Relaxed structures: amorphous Si63Al22B10Y5 oxynitride with 22% N

A learned potential made each cell by melting and quenching, and DFT then relaxed it at 0 K.

A cell of the glass, with its volume free (Al8B4N14O48Si24Y2), relaxed in r2SCAN+rVV10:
100
Lattice="11.0506 0 0 0 11.0506 0 0 0 11.0506" pbc="T T T"
O 0.565 6.86 0.005
O 7.067 3.074 0.054
Al 8.085 6.612 0.078
O 3.321 9.238 0.161
O 2.856 5.824 0.284
O 4.542 0.557 0.568
Si 8.482 9.149 0.6
O 5.23 6.448 0.655
O 9.422 7.748 0.835
Si 0 7.821 1.168
Al 1.027 11.005 1.221
Si 10.892 2.97 1.284
N 0.891 4.397 1.273
O 0.321 9.367 1.309
Si 3.79 10.356 1.27
Al 7.733 3.806 1.509
N 7.535 5.608 1.483
O 0.366 1.521 1.698
Si 5.992 6.002 2.025
O 8.158 9.757 2.008
O 4.992 9.541 2.064
O 9.491 3.34 2.161
N 2.53 10.688 2.305
O 0.302 6.977 2.569
O 5.303 4.75 2.845
Si 1.429 5.077 2.758
B 4.812 8.511 2.891
O 2.8 5.905 2.97
N 7.215 2.985 3.069
N 5.673 7.393 3.067
Si 8.779 2.789 3.668
O 3.618 8.581 3.76
Si 5.817 3.534 3.851
Si 2.785 10.143 3.852
Y 8.123 10.627 3.935
O 9.309 1.34 3.994
O 4.679 2.359 4.041
N 0.798 4.346 4.058
Al 11.033 7.45 4.215
Al 3.261 6.842 4.369
O 10.338 9.051 4.401
O 6.25 0.265 4.45
O 7.458 6.161 4.524
Si 6.198 7.192 4.683
O 1.492 9.766 4.724
O 3.67 0.014 4.783
Si 4.944 1.011 4.923
O 8.994 3.89 4.867
O 1.556 6.835 5.105
B 0.21 9.786 5.137
N 10.161 6.26 5.347
O 6.796 8.546 5.339
O 6.022 4.062 5.373
Si 0.656 5.308 5.364
Si 8.609 5.364 5.367
O 4.772 6.635 5.42
O 8.419 10.513 6.222
O 10.842 10.284 6.337
O 4.997 1.274 6.544
B 9.553 9.872 6.569
O 1.027 4.684 6.797
Al 7.403 9.122 6.897
N 8.222 5.705 7.008
Al 9.635 6.936 7.079
O 9.217 8.618 7.119
Y 5.562 4.985 7.151
O 3.884 3.339 7.73
Si 4.292 1.745 7.897
O 6.487 8.048 7.983
Si 0.278 4.965 8.24
O 10.812 6.491 8.201
O 3.018 0.829 8.354
N 7.036 3.794 8.406
N 9.95 3.891 8.382
Si 8.435 4.75 8.439
O 7.581 10.13 8.641
O 0.6 1.793 8.841
O 9.025 1.361 9.104
N 5.429 1.671 9.243
Al 3.065 3.963 9.216
Si 10.254 2.472 9.273
N 1.431 4.78 9.426
O 4.433 5.117 9.425
Si 6.581 8.893 9.356
Si 1.994 1.309 9.579
Si 6.547 2.873 9.639
O 8.472 5.725 9.725
O 4.13 7.652 9.673
N 5.173 9.829 9.705
Si 8.342 0.063 9.751
O 2.786 2.574 10.204
B 4.144 8.936 10.179
Si 5.495 0.346 10.336
Si 4.165 6.277 10.543
O 1.637 0.196 10.654
O 7.087 0.392 10.745
N 7.346 8.28 10.707
O 9.313 10.2 10.658
O 10.252 2.895 10.84
Si 1.333 5.422 10.975

A cell of the glass, with its volume free (Al9B3N14O50Si25Y2), relaxed in r2SCAN+rVV10:
103
Lattice="10.9618 0 0 0 10.9618 0 0 0 10.9618" pbc="T T T"
O 1.74 3.554 0.035
O 7.429 5.723 0.139
O 7.231 9.053 0.178
Y 4.07 3.405 0.252
Si 8.843 9.121 0.338
Si 5.641 8.87 0.436
Si 8.999 6.003 0.457
O 3.349 5.92 0.628
N 4.698 10.352 0.597
Si 7.377 1.955 0.71
Si 1.838 6.285 1.179
O 6.042 1.634 1.623
O 8.648 2.311 1.55
Si 1.564 3.465 1.745
O 1.686 7.778 1.72
O 5.524 7.981 1.813
O 9.214 9.478 1.833
Si 5.231 0.253 2.032
O 0.474 2.346 2.039
O 9.381 5.911 1.995
N 3.133 3.155 2.235
N 1.133 5.076 2.157
Al 9.89 2.071 2.724
O 3.051 9.627 2.93
Si 1.797 8.697 3.044
Al 10.567 5.279 3.122
B 5.608 8.605 3.059
O 4.124 0.956 3.151
O 0.451 9.525 3.238
N 5.73 10.035 3.178
Si 9.81 9.808 3.336
N 9.586 0.506 3.693
Si 3.654 2.521 3.68
O 9.895 3.721 3.738
O 5.102 3.163 4.102
Al 4.106 10.354 4.068
O 5.394 7.835 4.219
O 2.103 7.672 4.281
O 9.189 8.744 4.362
N 7.756 2.397 4.575
O 10.897 6.201 4.635
O 2.694 2.392 4.986
Si 8.789 1.05 5.081
Si 6.184 2.563 5.145
Si 8.979 3.521 5.132
Si 1.206 6.953 5.37
O 3.534 10.201 5.628
O 5.601 1.137 5.697
N 8.464 4.967 5.826
Y 9.185 7.225 5.819
Si 5.68 7.481 5.788
N 9.791 2.202 5.978
O 8.075 10.928 5.979
O 5.943 5.919 6.054
O 7.131 8.168 6.191
O 2.099 6.033 6.307
O 0.395 8.082 6.293
O 6.215 3.477 6.494
Si 6.998 4.871 6.701
B 2.981 10.727 6.723
Al 2.562 2.422 6.766
O 4.604 7.92 6.891
Al 7.275 9.762 6.885
Si 5.209 0.804 7.247
O 1.92 10.072 7.262
N 3.524 0.963 7.385
O 3.112 3.908 7.46
O 5.649 10.17 7.487
Si 10.187 2.205 7.623
Si 0.686 9.128 7.56
Si 2.472 5.354 7.744
O 10.417 10.173 7.661
N 0.934 1.871 7.943
O 9.915 3.747 8.039
O 9.729 6.58 8.052
O 6.268 1.526 8.243
Al 4.713 8.816 8.349
N 7.474 5.046 8.387
O 8.04 9.588 8.411
O 1.082 5.132 8.541
Si 9.205 5.093 8.54
N 9.06 1.285 8.614
O 3.372 6.346 8.654
Si 9.287 10.527 8.779
B 1.543 1.161 8.926
O 0.783 8.293 8.903
O 3.702 9.872 9.205
Si 7.493 1.695 9.27
Al 10.769 7.033 9.54
Si 6.844 4.701 9.946
O 1.991 0.54 9.967
Al 0.66 4.631 10.131
O 5.247 4.966 10.069
Al 4.212 6.395 10.14
O 5.133 7.952 10.054
O 4.237 1.594 10.232
N 9.812 5.124 10.183
Si 3.697 0.095 10.258
N 7.144 3.066 10.329
O 9.687 10.067 10.29
O 7.455 0.702 10.598
O 0.969 6.324 10.753
O 9.411 7.578 10.851

A cell of the glass, with its volume free (Al8B4N14O48Si24Y2), relaxed in r2SCAN+rVV10:
100
Lattice="10.9138 0 0 0 10.9138 0 0 0 10.9138" pbc="T T T"
O 10.718 6.039 0.027
O 4.549 10.109 0.246
O 10.199 0.091 0.29
Al 0.912 0.718 0.268
O 1.15 2.431 0.301
B 9.69 9.726 0.372
O 9.496 3.753 0.546
Si 6.063 6.495 0.481
O 2.878 4.264 0.624
N 6.882 7.958 0.694
O 10.142 8.656 1.001
Si 4.412 4.142 1.188
O 7.572 1.761 1.324
Al 10.529 7.023 1.501
N 5.108 5.715 1.565
O 2.896 8.662 1.777
Si 4.112 9.752 1.77
O 1.31 0.48 2
Si 9.649 4.294 2.081
Y 2.03 2.79 2.365
O 0.347 4.308 2.371
N 9.236 5.896 2.433
N 4.223 3.163 2.539
Si 6.854 8.53 2.475
O 5.345 9.076 2.518
N 1.05 6.926 2.726
O 3.614 0.04 2.753
Si 7.724 2.358 2.79
O 9.161 3.095 2.998
O 7.746 9.701 3.126
O 6.675 3.538 3.203
Si 2.301 8.006 3.183
Al 5.276 6.352 3.377
N 6.905 7.116 3.378
Si 2.067 10.905 3.375
Si 0.826 5.437 3.505
O 2.248 4.606 3.68
Si 5.198 3.362 3.903
Si 8.378 6.388 3.856
N 7.631 1.287 4.042
N 3.736 7.315 4.08
N 1.743 9.393 4.113
O 1.846 1.303 4.381
O 9.32 7.524 4.511
Si 7.977 10.642 4.524
N 5 4.979 4.651
Al 3.134 5.577 4.763
O 10.903 5.088 4.912
O 8.088 5.238 4.978
O 9.459 10.103 4.96
N 5.166 2.231 5.207
O 1.758 6.428 5.416
Si 6.774 1.645 5.503
Si 9.485 8.624 5.688
Si 4.166 7.945 5.751
Si 1.441 9.198 5.849
B 0.869 5.518 5.894
N 7.085 0.05 6.042
O 5.431 8.843 6.014
Al 1.417 1.321 6.14
B 4.627 5.229 6.081
O 7.475 2.949 6.247
O 0.085 8.372 6.236
Si 8.059 4.444 6.378
O 2.83 8.563 6.421
N 3.495 4.382 6.482
O 4.563 6.521 6.515
O 1.241 10.608 6.555
Al 4.262 2.682 6.732
O 8.257 8.548 6.723
O 0.338 2.362 6.955
Al 6.751 9.441 6.999
O 9.494 4.288 7.101
O 1.166 4.965 7.108
O 2.858 1.612 7.276
O 7.163 5.404 7.423
B 2.456 4.639 7.524
Si 10.246 3.113 7.938
O 5.28 2.815 8.149
O 4.008 10.656 8.638
O 9.252 2.147 8.746
Si 2.812 0.817 8.761
O 2.704 4.353 8.8
Si 7.518 5.952 8.896
N 6.349 9.43 8.996
O 8.104 7.442 9.172
O 0.116 3.935 9.279
O 8.616 4.983 9.521
O 1.549 0.295 9.577
Si 5.016 2.456 9.671
Si 5.211 10.452 9.7
O 3.405 2.02 9.797
O 5.907 1.059 9.943
O 6.184 5.94 9.892
Si 7.416 8.622 10.042
Al 1.982 3.582 10.168
Si 10.009 4.774 10.285
Y 8.333 1.24 10.387
O 8.48 9.765 10.539
O 5.309 3.502 10.849

A cell of the glass, with its volume free (Al9B4N13O49Si23Y2), relaxed in r2SCAN+rVV10:
100
Lattice="10.8543 0 0 0 10.8543 0 0 0 10.8543" pbc="T T T"
O 7.645 8.552 0.113
N 10.341 4.04 0.412
O 10.723 6.522 0.405
O 5.809 4.919 0.456
Si 0.087 8.227 0.481
O 4.497 8.193 0.463
O 2.713 5.178 0.556
O 1.662 8.369 0.876
Al 0.941 5.153 0.961
N 8.175 5.628 1.044
O 8.223 2.218 1.234
B 6.797 5.126 1.33
Si 4.203 2.165 1.395
N 9.895 8.901 1.586
Si 8.229 9.115 1.562
O 5.603 1.406 1.735
N 0.154 1.953 1.677
Si 9.641 2.936 1.665
O 2.871 1.295 1.761
O 7.639 10.589 1.912
Si 7.175 1.284 2.085
O 3.972 3.517 2.245
Si 3.085 4.868 2.201
Si 1.452 1.412 2.588
O 1.491 4.782 2.571
O 6.714 4.933 2.698
O 7.674 8.116 2.737
Al 8.394 5.493 2.875
O 3.821 5.995 3.036
O 9.131 3.664 3.102
O 1.073 10.736 3.1
O 7.322 1.8 3.636
N 9.623 6.267 3.896
Y 10.105 8.418 3.894
O 3.245 10.259 3.942
O 1.697 2.213 3.966
O 5.703 9.219 4.025
B 1.896 10.101 3.957
Si 8.199 2.957 4.336
Si 7.012 8.229 4.252
Al 4.549 6.412 4.522
N 6.365 6.774 4.751
O 1.273 9.233 4.835
Si 4.283 9.331 4.771
O 1.083 6.781 4.871
O 0.428 4.23 5.134
O 7.466 4.164 5.112
Si 10.676 5.721 5.066
N 3.598 7.863 5.217
N 8.264 8.86 5.159
O 9.172 2.274 5.378
Si 1.427 2.963 5.363
O 4.97 4.986 5.683
Si 6.593 5.407 5.693
Si 1.95 7.916 5.676
O 2.805 3.385 6.019
O 4.658 10.326 6.087
O 0.626 1.977 6.394
B 5.846 10.405 6.543
O 10.035 6.034 6.565
Si 9.951 2.314 6.803
Si 8.364 9.199 6.789
Al 3.892 4.296 6.932
O 9.879 9.653 7.106
N 7.03 10.441 7.107
O 7.047 5.64 7.222
N 1.495 8.007 7.257
O 9.886 3.694 7.632
O 9.144 1.251 7.677
O 3.326 5.656 7.817
Si 10.134 5.244 7.986
Al 0.465 9.288 7.98
N 8.066 8.126 8.096
O 4.691 3.57 8.344
Al 1.985 6.636 8.3
O 1.289 10.73 8.33
O 3.724 1.048 8.517
Si 7.524 6.581 8.458
O 0.694 5.511 8.721
Si 6.813 0.024 8.849
O 6.236 1.538 8.945
B 9.199 0.966 9.021
Si 4.746 2.144 9.125
N 8.905 5.726 9.148
Si 2.401 0.464 9.294
O 6.174 6.836 9.4
O 5.773 9.811 9.434
Al 8.772 9.022 9.544
N 8.345 10.764 9.513
O 2.809 7.346 9.678
O 9.975 1.669 9.816
O 10.554 8.703 9.758
Y 4.383 5.429 9.892
O 1.86 1.758 10.092
Al 5.936 8.354 10.332
O 2.909 10.077 10.25
Al 0.378 2.282 10.709
O 4.368 2.523 10.662
Si 9.346 5.443 10.773
Si 3.008 8.545 10.755

A cell of the glass, with its volume free (Al8B4N14O48Si24Y2), relaxed in r2SCAN+rVV10:
100
Lattice="10.686 0 0 0 10.686 0 0 0 10.686" pbc="T T T"
N 3.556 4.004 0.012
Si 8.973 3.125 0.073
Si 9.719 7.819 0.078
N 0.168 0.36 0.275
O 5.787 5.795 0.316
N 8.495 6.672 0.342
O 6.227 0.5 0.394
N 7.922 4.299 0.674
Si 9.627 10.027 0.768
O 10.139 2.87 1.328
Al 4.706 4.837 1.298
O 1.883 7.131 1.364
O 2.392 2.056 1.52
O 10.094 8.6 1.556
Al 0.758 1.363 1.677
Si 8.437 5.603 1.692
O 8.514 10.679 1.723
Si 6.894 0.077 1.79
O 6.29 9.326 2.213
O 5.276 3.533 2.428
O 9.913 5.416 2.473
O 3.66 5.518 2.613
Si 10.297 3.78 2.757
O 6.749 1.303 2.865
O 7.477 5.832 2.924
Al 2.735 7.049 2.858
O 3.778 8.426 2.908
O 1.129 3.862 3.037
O 0.53 0.484 3.131
Y 3.111 3.519 3.425
Si 5.255 8.781 3.375
Si 6.051 2.589 3.494
O 9.266 2.941 3.618
Al 10.37 6.494 4.12
O 5.859 7.539 4.175
O 4.715 2.008 4.338
Al 7.383 6.835 4.31
N 1.403 7.284 4.307
Y 0.143 9.526 4.305
O 5.244 10.104 4.296
N 7.123 3.368 4.621
B 8.491 2.794 4.734
N 8.992 7.717 4.661
O 1.898 2.274 5.017
O 10.265 4.987 4.984
Si 4.596 0.554 5.146
O 3.005 0.186 5.205
B 1.875 0.931 5.39
B 6.626 4.381 5.48
O 2.843 4.46 5.728
O 8.875 2.108 5.804
O 5.348 4.347 5.861
O 7.31 5.613 5.872
Si 1.78 7.366 6.026
Si 8.416 8.623 6.09
O 9.342 9.954 6.054
N 0.835 0.474 6.194
O 6.904 9.082 6.208
Si 2.087 3.114 6.423
Si 10.627 4.984 6.545
O 1.25 8.87 6.477
O 5.313 0.636 6.579
Al 9.754 0.905 6.664
O 3.268 7.332 6.658
O 0.814 6.326 6.815
Si 4.109 4.232 6.86
B 1.283 10.1 7.119
N 0.657 3.564 7.186
N 3.475 2.687 7.32
O 8.562 7.535 7.343
O 9.276 5.035 7.404
Si 8.033 6.022 7.395
Al 5.94 9.561 7.631
Al 4.586 1.399 8.079
N 4.168 5.276 8.134
Si 4.071 7.018 8.095
O 5.386 7.91 8.079
O 9.956 1.074 8.364
O 4.289 10.231 8.413
N 1.596 10.419 8.495
O 7.033 10.505 8.65
O 7.19 5.617 8.712
Si 0.615 3.637 8.933
O 5.885 2.129 8.972
O 1.5 4.932 9.273
Si 0.502 0.818 9.356
Si 3.035 10.301 9.44
Si 3.097 5.176 9.512
O 9.821 3.79 9.558
N 3.138 6.907 9.586
Si 6.87 1.052 9.669
N 1.354 2.325 9.66
O 3.521 1.124 10.006
O 0.458 7.58 10.012
O 9.059 9.197 10.149
O 8.223 1.812 10.242
Si 7.234 5.622 10.332
Si 2.023 7.729 10.584
O 2.692 9.253 10.605
Si 2.769 2.475 10.653

A cell of the glass, with its volume free (Al8B4N13O48Si24Y), relaxed in r2SCAN+rVV10:
98
Lattice="10.7601 0 0 0 10.7601 0 0 0 10.7601" pbc="T T T"
O 7.907 1.645 0.112
O 3.076 3.013 0.105
O 1.247 1.103 0.318
O 4.68 7.443 0.424
Si 4.282 2.019 0.501
Al 1.892 4.173 0.662
Si 5.95 6.438 0.745
N 7.457 7.276 0.81
O 6.608 9.903 0.769
O 5.617 2.876 1.047
N 3.078 5.523 1.143
B 8.269 2.178 1.247
Al 10.636 9.076 1.452
Si 7.414 8.825 1.65
Al 2.038 0.785 1.767
N 3.841 1.019 1.825
O 7.907 3.622 1.767
N 8.929 9.515 2.057
O 1.023 3.874 2.183
N 5.666 5.494 2.173
Si 6.093 3.802 2.263
O 0.202 7.595 2.304
N 8.916 1.654 2.429
O 1.362 10.024 2.435
Si 3.954 5.276 2.532
O 4.231 3.691 3.029
Si 8.751 0.078 3.093
O 1.845 1.915 3.203
Al 3.65 2.038 3.279
Si 8.361 2.998 3.327
B 1.396 3.244 3.286
O 3.459 8.527 3.27
N 6.635 8.529 3.321
O 7.179 0.189 3.665
Si 2.223 9.425 3.734
N 6.702 3.117 3.78
O 3.338 5.9 3.919
Si 0.181 7.469 3.877
B 6.409 9.904 4.01
Al 4.903 8.231 4.16
O 9.439 3.522 4.391
O 0.496 5.999 4.363
O 9.62 10.678 4.429
O 1.679 3.74 4.551
Al 7.773 7.626 4.595
O 9.523 7.908 4.596
O 1.168 8.556 4.607
O 2.773 10.632 4.724
O 4.481 1.793 4.89
N 5.33 9.885 4.941
O 7.32 6.047 5.114
Si 5.798 2.844 5.19
B 3.571 6.226 5.251
Si 1.262 5.057 5.407
Si 4.173 0.184 5.527
N 4.823 6.936 5.527
Al 9.37 9.47 5.644
O 5.347 4.275 5.803
Si 9.799 3.444 5.997
Si 5.993 5.77 5.977
O 7.737 8.783 5.96
N 2.556 5.859 6.231
O 6.496 2.003 6.38
O 10.317 1.973 6.402
O 0.122 4.543 6.436
O 8.398 3.761 6.747
O 9.934 10.167 7.098
N 3.926 0.16 7.212
O 2.674 8.287 7.241
Si 7.491 2.649 7.509
Si 9.875 0.929 7.583
O 6.324 5.984 7.608
Si 2.4 6.735 7.747
Y 6.454 8.534 7.706
O 8.395 1.458 8.039
Si 3.022 9.624 8.045
O 0.879 6.69 8.323
O 6.672 3.51 8.597
O 6.539 10.556 8.616
Si 4.933 0.168 8.683
O 10.734 1.123 8.907
Si 6.789 5.082 8.947
O 3.41 6.362 9.013
O 7.933 8.107 9.031
O 4.377 9.323 8.952
O 1.902 10.228 8.972
O 8.252 5.561 9.441
Si 0.743 0.135 9.918
N 4.998 1.171 9.977
Si 0.653 6.533 9.955
Si 8.439 7.058 10.121
O 5.862 5.431 10.21
O 0.834 4.991 10.32
Al 6.709 0.451 10.399
O 10.009 7.155 10.473
O 1.843 7.491 10.627
O 10.711 9.701 10.615
Si 3.287 6.702 10.694
